Relaxed structures: P63/mmc Ti(10-11) on Cm InGa3N4(010) [wurtzite (11-20)]

4 cells of Ti(10-11) on 1 of InGa3N4(010), with [1-210] along [001]; the film is strained by +0.9% and −3.1% in the plane and +1.5% along its normal. The learned potential PET-MAD placed the film on the substrate, for up to three pairs of terminations. DFT then relaxed up to 6 Å on each side of the interface, with the rest of the substrate held and the rest of the film rigid, and the same atoms of each slab alone.

The interface (Ga42In14N56Ti48), relaxed in r2SCAN+rVV10:
160
Lattice="5.6767 0 0 0.0513 10.6655 0 0 0 48" pbc="T T F"
N 0.993 0.773 6.699
N 2.895 3.227 6.911
In 2.765 5.261 6.852
N 0.87 6.091 6.857
N 2.797 8.745 7.041
Ga 2.637 10.587 7.123
Ga 1.182 2.551 7.154
Ga 1.158 7.874 7.204
In 5.63 0.019 8.374
Ga 5.699 5.362 8.44
N 3.924 6.105 8.402
N 3.65 0.702 8.516
Ga 3.817 2.658 8.491
N 0.016 3.348 8.502
Ga 3.828 8.039 8.511
N 5.69 8.57 8.569
N 1.018 0.766 10.083
N 2.871 3.216 10.147
In 2.882 5.346 10.101
N 0.857 5.998 10.124
Ga 2.792 0.013 10.157
Ga 0.97 2.702 10.17
Ga 0.977 7.957 10.18
N 2.851 8.668 10.164
In 0.002 0 11.762
N 3.672 0.67 11.762
Ga 3.78 2.625 11.762
N 5.662 3.346 11.762
Ga 5.674 5.354 11.762
N 3.914 6.117 11.762
Ga 3.816 8.043 11.762
N 0.043 8.541 11.762
Ga 2.81 0.021 13.394
N 1.05 0.784 13.394
Ga 0.952 2.711 13.394
N 2.856 3.208 13.394
In 2.866 5.333 13.394
N 0.859 6.002 13.394
Ga 0.968 7.957 13.394
N 2.85 8.679 13.394
In 0.002 0 15.026
N 3.672 0.67 15.026
Ga 3.78 2.625 15.026
N 5.662 3.346 15.026
Ga 5.674 5.354 15.026
N 3.914 6.117 15.026
Ga 3.816 8.043 15.026
N 0.043 8.541 15.026
Ga 2.81 0.021 16.657
N 1.05 0.784 16.657
Ga 0.952 2.711 16.657
N 2.856 3.208 16.657
In 2.866 5.333 16.657
N 0.859 6.002 16.657
Ga 0.968 7.957 16.657
N 2.85 8.679 16.657
In 0.002 0 18.289
N 3.672 0.67 18.289
Ga 3.78 2.625 18.289
N 5.662 3.346 18.289
Ga 5.674 5.354 18.289
N 3.914 6.117 18.289
Ga 3.816 8.043 18.289
N 0.043 8.541 18.289
Ga 2.81 0.021 19.921
N 1.05 0.784 19.921
Ga 0.952 2.711 19.921
N 2.856 3.208 19.921
In 2.866 5.333 19.921
N 0.859 6.002 19.921
Ga 0.968 7.957 19.921
N 2.85 8.679 19.921
In 0.002 0 21.553
N 3.672 0.67 21.553
Ga 3.78 2.625 21.553
N 5.662 3.346 21.553
Ga 5.674 5.354 21.553
N 3.914 6.117 21.553
Ga 3.816 8.043 21.553
N 0.043 8.541 21.553
Ga 2.81 0.021 23.184
N 1.05 0.784 23.184
Ga 0.952 2.711 23.184
N 2.856 3.208 23.184
In 2.866 5.333 23.184
N 0.859 6.002 23.184
Ga 0.968 7.957 23.184
N 2.85 8.679 23.184
N 3.68 0.678 24.768
Ga 3.844 2.628 24.76
Ga 0.052 5.319 24.809
Ga 3.792 7.98 24.76
N 5.665 8.552 24.811
In 0.031 0.017 24.861
N 0.052 3.309 24.863
N 3.954 6.055 24.866
N 2.977 3.264 26.332
N 1.049 5.976 26.299
N 2.707 8.646 26.272
Ga 0.87 7.896 26.417
Ga 2.889 10.611 26.402
Ga 1.114 2.717 26.47
N 1.076 0.764 26.619
In 3.202 5.418 26.774
In 5.064 0.15 27.894
Ga 3.48 7.898 27.893
Ga 3.586 2.556 27.99
Ga 0.729 5.362 28.072
N 5.512 8.406 28.239
N 0.947 3.299 28.417
Ti 1.138 9.143 29.628
Ti 1.143 1.46 29.672
Ti 5.242 3.879 29.822
Ti 5.216 6.717 29.826
Ti 2.387 3.942 29.864
N 2.465 10.59 29.899
Ti 2.458 6.646 30.004
Ti 3.981 9.257 29.996
N 3.865 5.275 30.15
Ti 3.87 1.314 30.188
Ti 2.405 10.477 32.026
Ti 5.373 2.545 32.145
Ti 0.993 7.951 32.086
Ti 2.444 2.597 32.19
Ti 3.886 5.043 32.171
Ti 3.847 7.947 32.238
Ti 1.017 5.117 32.266
Ti 5.329 10.419 32.271
Ti 3.851 1.3 34.309
Ti 2.465 6.627 34.315
Ti 5.273 6.612 34.333
Ti 1.043 1.273 34.361
Ti 2.44 3.826 34.597
Ti 5.278 3.826 34.597
Ti 1.046 9.159 34.597
Ti 3.885 9.159 34.597
Ti 2.426 0.094 36.557
Ti 5.264 0.094 36.557
Ti 1.032 5.427 36.557
Ti 3.87 5.427 36.557
Ti 1.016 2.59 36.827
Ti 3.854 2.59 36.827
Ti 2.461 7.923 36.827
Ti 5.299 7.923 36.827
Ti 2.443 4.157 38.815
Ti 5.282 4.157 38.815
Ti 1.05 9.49 38.815
Ti 3.888 9.49 38.815
Ti 2.423 1.319 39.148
Ti 5.262 1.319 39.148
Ti 1.03 6.652 39.148
Ti 3.868 6.652 39.148
Ti 1.009 2.955 40.916
Ti 3.847 2.955 40.916
Ti 2.454 8.288 40.916
Ti 5.292 8.288 40.916
Ti 0.99 0.142 41.203
Ti 3.829 0.142 41.203
Ti 2.435 5.475 41.203
Ti 5.273 5.475 41.203

The strained slab of P63/mmc Ti(10-11) alone (Ti48), relaxed in r2SCAN+rVV10:
48
Lattice="5.6767 0 0 0.0513 10.6655 0 0 0 25.6" pbc="T T F"
Ti 1.29 3.5 7.127
Ti 4.128 3.499 7.127
Ti 2.735 8.831 7.127
Ti 5.574 8.834 7.127
Ti 1.265 0.643 7.428
Ti 4.104 0.641 7.431
Ti 2.71 5.972 7.433
Ti 5.548 5.976 7.425
Ti 2.705 2.306 9.252
Ti 5.543 2.307 9.252
Ti 1.312 7.64 9.252
Ti 4.15 7.639 9.251
Ti 1.287 4.817 9.526
Ti 4.127 4.817 9.527
Ti 2.733 10.149 9.527
Ti 5.572 10.15 9.526
Ti 1.275 1.024 11.533
Ti 4.114 1.024 11.534
Ti 2.72 6.357 11.534
Ti 5.558 6.356 11.533
Ti 2.702 3.523 11.818
Ti 5.54 3.523 11.818
Ti 1.308 8.855 11.818
Ti 4.146 8.855 11.818
Ti 1.294 5.123 13.779
Ti 4.132 5.123 13.779
Ti 2.739 10.456 13.779
Ti 5.577 10.456 13.779
Ti 1.277 2.287 14.048
Ti 4.116 2.287 14.048
Ti 2.722 7.619 14.048
Ti 5.561 7.619 14.048
Ti 2.705 3.853 16.036
Ti 5.543 3.853 16.036
Ti 1.312 9.186 16.036
Ti 4.15 9.186 16.036
Ti 2.685 1.015 16.369
Ti 5.523 1.015 16.369
Ti 1.292 6.348 16.369
Ti 4.13 6.348 16.369
Ti 1.27 2.651 18.137
Ti 4.109 2.651 18.137
Ti 2.715 7.984 18.137
Ti 5.554 7.984 18.137
Ti 2.697 5.171 18.424
Ti 5.535 5.171 18.424
Ti 1.303 10.504 18.424
Ti 4.142 10.504 18.424
